Relaxed structures from a DFT study of an O vacancy near the interface of monoclinic HfO2(001) on amorphous SiO2

They can include metastable forms and reference structures, such as a clean host or a free molecule. Learned potentials proposed many of the starting structures, and made any amorphous part.

A periodic cell (Hf50O177Si39, charge +2), relaxed in HSE06:
266
Lattice="11.4649 0 0 0.1224 11.5557 0 0 0 26.6217" pbc="T T T"
O 10.502 1.83 0.131
O 0.52 4.077 0.077
O 7.95 8.817 0.099
O 3.465 11.329 0.106
O 1.185 6.735 0.248
O 2.911 8.631 0.153
O 6.201 4.139 0.317
O 2.812 2.306 0.523
O 9.627 5.325 0.491
O 7.482 0.255 0.629
O 0.615 9.313 0.555
Hf 5.718 11.404 0.652
O 5.465 7 0.804
Hf 3.557 6.771 1.015
Hf 10.018 9.014 0.985
Hf 0.803 2.234 1.231
Hf 7.791 4.488 1.267
Hf 9.144 0.788 1.423
Hf 4.755 3.185 1.374
Hf 0.133 5.585 1.591
Hf 2.434 10.109 1.581
Hf 6.836 8.002 1.68
O 1.221 0.322 1.804
O 8.336 2.685 1.843
O 3.65 4.881 1.794
O 5.861 9.739 1.894
O 10.642 7.353 2.025
O 5.494 1.457 2.358
O 10.149 10.694 2.428
O 7.764 6.175 2.478
O 0.925 3.782 2.556
O 3.307 8.363 2.615
O 8.632 8.677 2.736
O 10.843 1.749 2.75
O 6.326 4.026 2.837
O 1.707 6.272 2.821
O 3.872 10.965 2.819
O 3.562 2.843 3.24
O 10.322 5.109 3.225
O 8.158 0.556 3.303
O 1.263 9.74 3.292
O 5.92 7.594 3.515
Hf 0.229 -0.001 3.661
Hf 7.16 2.292 3.685
Hf 2.648 4.611 3.691
Hf 9.508 6.971 3.716
Hf 4.863 9.352 3.761
Hf 3.99 1.056 4.038
Hf 1.788 7.933 4.138
Hf 8.688 10.306 4.113
Hf 10.876 3.353 4.152
Hf 6.338 5.695 4.17
O 1.956 0.783 4.435
O 8.873 3.03 4.531
O 4.341 5.41 4.484
O 6.682 10.038 4.485
O 11.243 7.553 4.594
O 5.879 1.317 5.052
O 1.319 3.635 5.108
O 8.232 5.935 5.128
O 10.565 10.551 5.082
O 3.663 8.249 5.184
O 11.162 1.465 5.338
O 6.618 3.778 5.389
O 2.083 6.081 5.413
O 8.976 8.393 5.401
O 4.404 10.715 5.382
O 3.616 2.04 5.924
O 1.386 8.988 5.931
O 10.516 4.407 5.953
O 8.303 11.316 5.956
O 5.981 6.597 6.071
Hf 1.611 1.743 6.271
Hf 8.502 4.063 6.329
Hf 10.88 8.643 6.347
Hf 6.309 10.973 6.305
Hf 3.954 6.37 6.36
Hf 9.927 0.429 6.725
Hf 5.341 2.747 6.712
Hf 0.79 5.085 6.761
Hf 7.715 7.37 6.791
Hf 3.132 9.657 6.751
O 4.359 4.517 7.114
O 6.746 9.148 7.138
O 2.17 11.452 7.076
O 9.018 2.255 7.177
O 11.354 6.887 7.273
O 6.237 1.056 7.688
O 1.657 3.381 7.708
O 10.901 10.291 7.691
O 8.6 5.677 7.769
O 4.028 7.969 7.784
O 0.128 1.304 7.916
O 7.048 3.634 7.973
O 2.466 5.936 8.024
O 4.808 10.523 7.979
O 9.379 8.214 8.091
O 2.008 9.289 8.518
O 8.87 0.094 8.589
O 4.305 2.426 8.575
O 11.158 4.734 8.608
O 6.71 7.075 8.692
Hf 7.918 1.88 8.903
Hf 3.341 4.212 8.921
Hf 1.1 11.104 8.855
Hf 5.702 8.83 8.964
Hf 10.27 6.535 9.061
Hf 4.721 0.587 9.309
Hf 0.141 2.909 9.313
Hf 7.152 5.222 9.372
Hf 2.541 7.551 9.419
Hf 9.398 9.84 9.419
O 2.722 0.22 9.719
O 5.136 4.948 9.75
O 7.406 9.584 9.799
O 9.645 2.405 9.943
O 0.552 7.108 10.01
O 6.613 0.845 10.29
O 2.012 3.154 10.274
O 11.286 10.131 10.298
O 0.446 1.034 10.424
O 9.005 5.405 10.379
O 4.438 7.762 10.378
O 7.353 3.33 10.511
O 2.864 5.579 10.591
O 5.129 10.218 10.61
O 9.738 7.971 10.823
O 4.33 1.546 11.123
O 2.163 8.819 11.103
O 11.258 3.877 11.228
O 9.026 10.886 11.291
Hf 2.3 1.321 11.442
Hf 4.793 5.921 11.516
O 6.784 6.171 11.457
Hf 9.215 3.696 11.564
Hf 0.212 8.268 11.712
Hf 7.051 10.499 11.667
Hf 10.655 0.184 11.778
Hf 6.143 2.228 11.797
Hf 1.548 4.602 11.962
Hf 3.861 9.391 11.987
O 5.102 3.95 12.355
Hf 8.411 7.086 12.371
O 2.75 11.057 12.445
O 7.467 8.794 12.458
O 1.566 6.814 12.575
O 2.599 2.961 12.776
O 7.199 0.704 12.928
O 0.803 0.837 12.911
O 9.658 1.649 12.893
O 4.147 7.555 12.92
O 11.522 10.116 12.852
O 7.668 3.114 13.018
O 9.393 5.057 13.059
O 3.365 5.246 13.203
O 10.562 7.186 13.217
O 5.302 10.659 13.151
Si 4.013 3.399 13.476
Si 1.421 10.871 13.51
O 4.89 1.851 13.569
O 0.496 4.796 13.624
Si 2.856 6.755 13.552
Si 8.24 1.748 13.68
Si 10.656 5.661 13.889
O 2.152 9.261 13.861
Si 4.966 0.312 14.224
O 7.981 6.903 14.341
O 3.563 0.153 14.971
O 3.964 3.666 15.031
O 2.645 7.12 15.108
O 1.243 11.225 15.122
O 8.134 1.738 15.3
O 6.021 0.343 15.437
Si 2.038 8.607 15.358
O 10.516 5.517 15.519
Si 8.081 7.282 15.869
O 0.52 8.427 15.86
Si 2.601 11.16 16.007
O 9.358 8.298 16.12
Si 6.822 1.465 16.274
O 6.736 7.904 16.448
O 2.826 9.582 16.362
O 5.968 2.837 16.513
Si 4.548 3.638 16.514
O 4.608 5.197 16.926
O 8.458 6.066 16.927
Si 10.753 8.433 16.858
Si 9.969 5.562 17.012
O 2.512 0.417 17.355
O 3.43 2.931 17.42
O 4.437 7.786 17.556
O 7.157 0.824 17.715
O 11.013 6.857 17.683
Si 5.944 8.377 17.765
O 10.745 9.676 17.842
O 6.227 9.959 17.844
O 2.289 6.249 17.929
Si 3.934 6.284 17.915
O 10.132 4.368 18.066
Si 2.873 1.692 18.262
Si 7.064 11.074 18.676
Si 0.935 6.492 18.754
O 1.473 2.082 18.932
Si 10.188 10.512 19.144
O 8.579 10.621 19.085
O 10.832 0.379 19.224
O 6.432 7.749 19.182
O 4.022 1.292 19.288
O 4.53 5.914 19.367
O 0.476 5.219 19.596
O 1.017 7.819 19.597
Si 10.604 4.282 19.656
Si 0.339 1.491 19.915
O 6.147 11.326 19.985
Si 5.861 6.523 20.073
O 10.879 2.795 20.178
O 7.071 5.47 20.216
O 10.68 9.602 20.386
O 1.859 10.062 20.509
Si 4.828 0.713 20.551
O 9.545 4.936 20.659
Si 0.68 8.965 20.675
O 1.106 0.909 21.226
O 5.635 1.894 21.263
Si 8.111 5.055 21.39
O 3.681 0.022 21.497
O 5.345 6.928 21.552
Si 2.219 11.213 21.611
O 7.612 3.623 21.999
O 5.104 4.294 21.999
O 0.667 8.394 22.172
Si 6.106 3.05 22.26
O 8.177 6.226 22.522
Si 4.961 5.781 22.632
O 1.78 10.591 23.058
O 3.489 5.902 23.211
Si 0.824 9.32 23.495
O 5.974 2.4 23.745
O 5.992 5.874 23.867
Si 7.399 6.634 23.908
O 10.846 9.804 23.994
O 7.136 8.19 24.207
O 10.162 0.683 24.347
O 11.191 2.991 24.443
O 1.749 4.557 24.403
O 8.33 10.394 24.499
O 3.507 1.427 24.585
Si 3.222 5.141 24.624
O 1.415 8.405 24.668
O 10.798 5.54 24.76
Si 9.849 10.751 24.823
Si 4.809 2.4 24.852
O 4.206 3.883 24.92
Si 0.344 4.34 25.085
Si 11.092 1.614 25.232
O 8.23 6.042 25.158
Si 7.305 9.404 25.279
O 1.136 1.103 25.71
Si 9.722 6.235 25.738
O 5.979 10.197 25.701
O 3.432 6.146 25.807
Si 2.776 1.1 25.994
O 10.173 7.737 26.017
O 5.245 1.814 26.321
Si 1.413 8.213 26.258
O 9.998 10.757 26.443

A periodic cell (Hf50O177Si39, charge +1, net moment 1 μB), relaxed in HSE06:
266
Lattice="11.4649 0 0 0.1224 11.5557 0 0 0 26.6217" pbc="T T T"
O 10.489 1.841 0.125
O 0.523 4.083 0.066
O 2.886 8.637 0.118
O 7.943 8.838 0.12
O 3.45 11.327 0.107
O 1.176 6.739 0.23
O 6.164 4.143 0.317
O 2.792 2.301 0.521
O 9.636 5.309 0.532
O 0.598 9.313 0.525
O 7.463 0.268 0.628
Hf 5.7 11.411 0.658
O 5.452 7.016 0.793
Hf 3.542 6.778 0.979
Hf 10.006 9.019 0.983
Hf 0.786 2.237 1.226
Hf 7.761 4.494 1.258
Hf 9.129 0.794 1.418
Hf 4.726 3.187 1.373
Hf 0.127 5.59 1.589
Hf 2.411 10.103 1.565
Hf 6.822 8.005 1.685
O 1.2 0.321 1.798
O 8.314 2.693 1.836
O 3.625 4.892 1.782
O 5.85 9.745 1.9
O 10.635 7.361 2.028
O 5.473 1.459 2.36
O 10.131 10.699 2.424
O 7.748 6.177 2.475
O 0.91 3.784 2.551
O 3.289 8.367 2.596
O 10.826 1.753 2.747
O 8.619 8.677 2.743
O 6.309 4.031 2.836
O 1.689 6.277 2.825
O 3.849 10.965 2.816
O 3.543 2.848 3.237
O 10.324 5.12 3.239
O 8.143 0.561 3.301
O 1.241 9.738 3.281
O 5.899 7.594 3.513
Hf 0.213 0.002 3.658
Hf 7.145 2.297 3.687
Hf 2.631 4.617 3.691
Hf 9.498 6.973 3.719
Hf 4.842 9.355 3.758
Hf 3.973 1.058 4.037
Hf 1.772 7.937 4.136
Hf 8.671 10.309 4.114
Hf 10.86 3.356 4.154
Hf 6.322 5.697 4.175
O 1.939 0.786 4.43
O 8.857 3.038 4.527
O 4.326 5.405 4.488
O 6.664 10.034 4.485
O 11.23 7.556 4.595
O 5.864 1.318 5.05
O 1.305 3.639 5.105
O 8.217 5.936 5.129
O 10.548 10.554 5.076
O 3.647 8.249 5.181
O 11.146 1.465 5.335
O 6.603 3.779 5.394
O 2.069 6.082 5.417
O 8.962 8.39 5.405
O 4.388 10.716 5.38
O 3.6 2.044 5.919
O 1.371 8.989 5.928
O 10.501 4.397 5.962
O 8.286 11.309 5.956
O 5.965 6.599 6.071
Hf 1.594 1.743 6.272
Hf 8.485 4.062 6.339
Hf 6.292 10.964 6.31
Hf 3.938 6.366 6.369
Hf 10.864 8.639 6.352
Hf 9.911 0.427 6.727
Hf 5.325 2.744 6.718
Hf 0.775 5.085 6.77
Hf 7.7 7.365 6.801
Hf 3.117 9.653 6.756
O 4.354 4.521 7.127
O 6.729 9.142 7.144
O 2.156 11.45 7.069
O 8.99 2.246 7.167
O 11.334 6.885 7.272
O 6.219 1.049 7.686
O 1.643 3.378 7.706
O 10.887 10.287 7.685
O 8.58 5.673 7.773
O 4.015 7.963 7.792
O 0.112 1.302 7.909
O 7.031 3.631 7.985
O 2.453 5.932 8.031
O 4.792 10.515 7.978
O 9.362 8.21 8.092
O 1.997 9.285 8.517
O 8.858 0.089 8.59
O 4.288 2.42 8.57
O 11.151 4.739 8.614
O 6.689 7.064 8.703
Hf 7.904 1.876 8.911
Hf 3.332 4.212 8.938
Hf 1.085 11.101 8.854
Hf 5.681 8.821 8.98
Hf 10.248 6.534 9.077
Hf 4.711 0.58 9.313
Hf 0.129 2.91 9.317
Hf 7.13 5.216 9.402
Hf 2.527 7.547 9.441
Hf 9.383 9.832 9.426
O 2.709 0.218 9.709
O 5.119 4.927 9.789
O 7.391 9.577 9.796
O 9.631 2.415 9.918
O 0.54 7.113 10.001
O 6.6 0.836 10.288
O 2.005 3.15 10.272
O 11.273 10.133 10.289
O 0.432 1.03 10.413
O 8.99 5.389 10.376
O 4.427 7.747 10.408
O 7.339 3.313 10.526
O 2.851 5.573 10.6
O 5.108 10.205 10.61
O 9.729 7.962 10.818
O 4.32 1.553 11.116
O 2.149 8.827 11.106
O 11.25 3.858 11.229
O 9.02 10.867 11.295
Hf 2.29 1.323 11.432
O 6.76 6.138 11.495
Hf 9.209 3.682 11.58
Hf 4.764 5.903 11.568
Hf 0.188 8.252 11.723
Hf 7.04 10.476 11.672
Hf 10.653 0.169 11.774
Hf 6.135 2.21 11.811
Hf 1.533 4.598 11.988
Hf 3.844 9.376 12.014
O 5.074 3.917 12.4
Hf 8.401 7.06 12.433
O 1.537 6.812 12.543
O 7.451 8.77 12.456
O 2.778 11.084 12.452
O 9.651 1.662 12.85
O 2.582 2.942 12.789
O 11.543 10.119 12.84
O 7.205 0.692 12.914
O 0.799 0.839 12.89
O 7.649 3.098 13.035
O 4.097 7.55 12.968
O 9.384 5.033 13.059
O 5.332 10.619 13.132
O 3.324 5.256 13.226
O 10.541 7.159 13.212
Si 4.001 3.319 13.506
Si 1.445 10.889 13.509
O 4.851 1.774 13.585
O 0.476 4.799 13.623
Si 2.785 6.755 13.58
Si 8.248 1.732 13.675
Si 10.622 5.638 13.947
O 2.16 9.295 13.864
Si 4.994 0.235 14.244
O 8.049 6.895 14.388
O 3.951 3.622 15.048
O 3.771 11.502 15.034
O 2.418 7.119 15.106
O 1.301 11.305 15.111
O 8.185 1.697 15.291
Si 1.821 8.619 15.34
O 6.095 0.291 15.406
O 10.463 5.426 15.54
O 0.243 8.623 15.624
O 9.07 8.848 15.812
Si 8.167 7.498 15.868
Si 10.458 9.652 15.949
Si 2.613 11.091 16.055
Si 6.872 1.413 16.264
O 6.707 7.836 16.435
O 2.623 9.505 16.425
O 6.001 2.772 16.465
Si 4.599 3.599 16.513
O 4.756 5.15 16.897
O 8.805 6.547 17.036
Si 10.189 5.729 17.11
O 2.614 0.38 17.378
O 3.488 2.906 17.439
O 10.621 10.224 17.452
O 4.49 7.727 17.64
O 7.187 0.784 17.709
O 11.43 6.615 17.67
Si 5.997 8.334 17.784
O 6.26 9.923 17.847
O 2.499 6.005 18.044
Si 4.092 6.182 17.962
O 10.065 4.49 18.182
Si 2.902 1.679 18.284
Si 7.091 11.039 18.684
Si 1.11 6.349 18.786
O 1.474 2.039 18.903
Si 10.21 10.56 18.977
O 8.591 10.608 19.132
O 6.543 7.744 19.201
O 10.815 0.391 19.364
O 4.026 1.33 19.357
O 4.784 5.777 19.361
Si 10.669 4.319 19.714
O 0.612 5.124 19.717
O 1.322 7.665 19.673
Si 0.357 1.508 19.947
O 10.805 9.406 19.943
O 6.146 11.309 19.972
Si 6.026 6.5 20.092
O 10.901 2.801 20.2
O 7.255 5.492 20.299
Si 0.761 8.893 20.527
O 1.883 10.071 20.475
Si 4.854 0.698 20.577
O 9.693 4.928 20.847
O 1.175 0.935 21.242
O 5.699 1.847 21.312
Si 8.236 5.037 21.498
O 3.838 11.543 21.521
O 5.432 6.905 21.552
Si 2.241 11.199 21.593
O 5.158 4.269 21.994
O 7.669 3.606 22.072
O 0.563 8.469 22.079
Si 6.158 3.031 22.282
Si 4.998 5.759 22.608
O 8.24 6.187 22.662
O 1.783 10.572 23.038
O 3.511 5.881 23.162
Si 0.785 9.323 23.43
O 5.981 2.408 23.781
O 5.977 5.851 23.891
Si 7.383 6.604 23.984
O 10.827 9.825 23.984
O 7.124 8.168 24.258
O 10.131 0.699 24.351
O 11.213 2.987 24.434
O 1.714 4.634 24.38
O 8.31 10.392 24.504
O 3.496 1.417 24.585
Si 3.212 5.157 24.584
O 1.36 8.39 24.617
O 10.729 5.513 24.771
Si 9.83 10.759 24.818
Si 4.79 2.402 24.852
O 4.155 3.874 24.912
Si 0.328 4.352 25.076
Si 11.083 1.616 25.225
O 8.159 6.025 25.288
Si 7.292 9.406 25.295
O 1.12 1.091 25.709
O 5.963 10.197 25.714
O 3.438 6.165 25.768
Si 9.689 6.217 25.777
Si 2.76 1.095 25.99
O 10.144 7.722 26.027
Si 1.389 8.215 26.212
O 5.217 1.819 26.329
O 9.98 10.764 26.44

A periodic cell (Hf50O177Si39), relaxed in HSE06:
266
Lattice="11.4649 0 0 0.1224 11.5557 0 0 0 26.6217" pbc="T T T"
O 10.496 1.843 0.11
O 0.532 4.09 0.053
O 2.87 8.653 0.077
O 7.942 8.853 0.115
O 3.45 11.332 0.095
O 1.176 6.744 0.207
O 6.146 4.162 0.31
O 2.778 2.305 0.516
O 9.639 5.3 0.539
O 0.585 9.314 0.499
O 7.454 0.273 0.622
Hf 5.687 11.419 0.677
O 5.452 7.033 0.759
Hf 3.542 6.795 0.94
Hf 9.998 9.024 0.976
Hf 0.782 2.241 1.225
Hf 7.748 4.5 1.248
Hf 9.121 0.801 1.41
Hf 4.718 3.205 1.391
Hf 2.398 10.105 1.547
Hf 0.127 5.596 1.586
Hf 6.817 8.006 1.681
O 1.188 0.322 1.782
O 8.306 2.698 1.816
O 3.607 4.916 1.757
O 5.848 9.746 1.889
O 10.629 7.365 2.012
O 5.463 1.459 2.362
O 10.123 10.7 2.405
O 0.903 3.786 2.543
O 7.738 6.178 2.464
O 3.277 8.368 2.56
O 10.819 1.754 2.744
O 8.613 8.677 2.729
O 6.298 4.031 2.826
O 1.668 6.281 2.826
O 3.844 10.971 2.787
O 3.54 2.866 3.231
O 10.326 5.127 3.235
O 8.14 0.567 3.287
O 1.239 9.745 3.27
O 5.882 7.594 3.491
Hf 0.21 0.009 3.658
Hf 7.141 2.302 3.686
Hf 2.615 4.63 3.696
Hf 9.491 6.977 3.716
Hf 4.827 9.36 3.744
Hf 3.964 1.062 4.03
Hf 1.758 7.941 4.131
Hf 8.663 10.31 4.105
Hf 10.855 3.362 4.159
Hf 6.311 5.702 4.176
O 1.93 0.802 4.411
O 8.851 3.048 4.509
O 4.316 5.407 4.476
O 6.65 10.038 4.46
O 11.219 7.566 4.578
O 5.856 1.329 5.032
O 1.3 3.647 5.1
O 8.211 5.942 5.119
O 10.542 10.562 5.058
O 3.632 8.263 5.155
O 11.148 1.475 5.349
O 6.6 3.791 5.382
O 2.06 6.086 5.413
O 8.951 8.395 5.387
O 4.372 10.729 5.351
O 3.59 2.045 5.906
O 1.356 8.973 5.927
O 8.278 11.305 5.931
O 10.492 4.394 5.958
O 5.952 6.607 6.051
Hf 1.589 1.742 6.288
Hf 8.477 4.064 6.344
Hf 6.279 10.965 6.292
Hf 3.922 6.374 6.371
Hf 10.847 8.629 6.357
Hf 9.901 0.421 6.725
Hf 5.313 2.764 6.71
Hf 3.095 9.665 6.747
Hf 0.767 5.075 6.786
Hf 7.693 7.361 6.798
O 2.11 11.443 7.037
O 8.966 2.238 7.132
O 4.352 4.542 7.124
O 6.711 9.137 7.113
O 11.312 6.868 7.252
O 6.202 1.055 7.651
O 1.64 3.362 7.705
O 10.876 10.28 7.67
O 8.562 5.665 7.768
O 3.99 7.969 7.766
O 4.779 10.524 7.93
O 0.095 1.289 7.97
O 7.018 3.63 7.985
O 2.439 5.927 8.034
O 9.347 8.2 8.063
O 8.823 0.082 8.537
O 4.288 2.449 8.533
O 2.004 9.313 8.524
O 11.148 4.715 8.615
O 6.66 7.05 8.683
Hf 7.907 1.877 8.9
Hf 5.652 8.815 8.948
Hf 1.074 11.113 8.892
Hf 3.32 4.223 8.959
Hf 10.228 6.519 9.084
Hf 4.712 0.603 9.259
Hf 0.145 2.904 9.369
Hf 7.104 5.216 9.424
Hf 9.366 9.836 9.4
Hf 2.472 7.554 9.464
O 2.699 0.306 9.616
O 5.094 4.921 9.831
O 7.372 9.545 9.753
O 9.63 2.445 9.862
O 0.512 7.096 9.961
O 6.584 0.848 10.246
O 2.011 3.201 10.287
O 11.252 10.142 10.251
O 8.962 5.379 10.385
O 4.407 7.756 10.388
O 7.333 3.303 10.523
O 5.103 10.24 10.528
O 0.466 1.011 10.603
O 2.829 5.612 10.622
O 9.687 7.921 10.777
O 4.319 1.624 11.037
O 2.084 8.809 11.127
O 11.236 3.879 11.241
O 8.954 10.925 11.184
Hf 2.357 1.247 11.47
O 6.721 6.131 11.511
Hf 9.203 3.629 11.581
Hf 4.715 5.936 11.6
Hf 7.03 10.456 11.626
Hf 6.118 2.211 11.782
Hf 0.11 8.239 11.769
Hf 3.809 9.478 11.921
Hf 10.754 11.536 11.873
Hf 1.53 4.601 12.013
O 2.887 11.139 12.29
O 5.006 3.886 12.426
Hf 8.399 7.043 12.417
O 7.469 8.759 12.412
O 1.47 6.831 12.595
O 9.591 1.669 12.76
O 2.527 2.897 12.823
O 10.959 9.814 12.8
O 7.171 0.671 12.869
O 7.579 3.079 13.047
O 3.997 7.678 12.985
O 9.334 4.937 13.085
O 5.356 10.553 13.101
O 3.302 5.335 13.244
O 10.493 7.045 13.209
O 0.453 0.498 13.378
Si 3.979 3.193 13.508
O 4.794 1.681 13.551
Si 8.214 1.707 13.625
O 0.457 4.741 13.646
Si 2.738 6.822 13.596
Si 10.576 5.544 13.952
Si 4.948 0.14 14.219
O 1.623 9.593 14.231
O 8.098 6.917 14.391
Si 0.582 10.918 14.527
O 3.9 3.545 15.038
O 3.728 11.357 14.991
O 2.382 7.239 15.112
O 8.182 1.614 15.242
O 6.054 0.242 15.38
O 10.396 5.306 15.548
O 9.16 9.036 15.514
Si 1.746 8.66 15.573
O 1.228 0.06 15.847
Si 8.328 7.657 15.791
Si 10.559 9.743 15.929
O 0.243 8.563 16.146
Si 6.865 1.356 16.211
Si 2.81 11.088 16.279
O 6.01 2.729 16.397
O 6.885 7.929 16.441
Si 4.617 3.564 16.47
O 2.719 9.484 16.578
O 4.814 5.125 16.794
O 9.09 6.852 17.004
Si 10.285 5.773 17.093
O 10.309 10.441 17.371
O 3.543 2.927 17.477
O 3.297 0.288 17.557
O 0.218 6.425 17.563
O 4.646 7.662 17.633
O 7.193 0.766 17.671
Si 6.128 8.319 17.791
Si 4.255 6.119 17.944
O 6.278 9.912 17.895
O 2.682 5.959 18.169
O 10.024 4.632 18.259
Si 3.065 1.673 18.356
O 1.506 1.782 18.723
Si 7.059 11.074 18.699
Si 1.243 6.298 18.793
Si 10.121 10.594 18.956
O 6.692 7.708 19.198
O 5.04 5.65 19.271
O 8.523 10.66 19.269
O 10.773 0.37 19.42
O 4.01 1.68 19.648
O 1.341 7.661 19.635
Si 10.727 4.35 19.727
O 0.687 5.122 19.752
O 10.802 9.368 19.777
Si 0.398 1.464 19.861
O 6.039 11.399 19.905
O 11.005 2.805 20.061
Si 6.184 6.449 20.069
O 7.424 5.477 20.349
Si 0.736 8.898 20.449
O 1.85 10.086 20.431
Si 4.85 0.773 20.674
O 9.822 4.864 20.97
O 1.21 0.961 21.191
O 5.816 1.737 21.52
O 5.486 6.844 21.489
O 3.83 11.516 21.527
Si 8.351 5.015 21.584
Si 2.227 11.199 21.56
O 5.237 4.218 21.988
O 0.499 8.501 22.01
O 7.754 3.596 22.159
Si 6.247 3.015 22.377
Si 5.041 5.72 22.565
O 8.31 6.184 22.729
O 1.745 10.57 22.997
O 3.545 5.841 23.098
Si 0.742 9.324 23.382
O 6.054 2.489 23.906
O 5.997 5.85 23.863
O 10.789 9.829 23.948
Si 7.393 6.609 24.01
O 10.131 0.708 24.338
O 7.124 8.172 24.266
O 11.246 2.986 24.42
O 1.697 4.702 24.355
Si 3.212 5.186 24.549
O 8.289 10.413 24.496
O 3.526 1.436 24.59
O 1.319 8.393 24.575
O 10.694 5.493 24.766
Si 9.814 10.77 24.802
Si 4.799 2.44 24.898
O 4.124 3.895 24.922
Si 0.33 4.364 25.067
Si 11.095 1.617 25.213
O 8.132 6.029 25.337
Si 7.281 9.422 25.299
O 1.129 1.078 25.682
O 3.446 6.225 25.704
O 5.951 10.209 25.716
Si 9.678 6.211 25.789
Si 2.765 1.102 25.983
O 10.136 7.717 26.017
Si 1.374 8.22 26.177
O 5.201 1.84 26.37
O 9.973 10.768 26.42
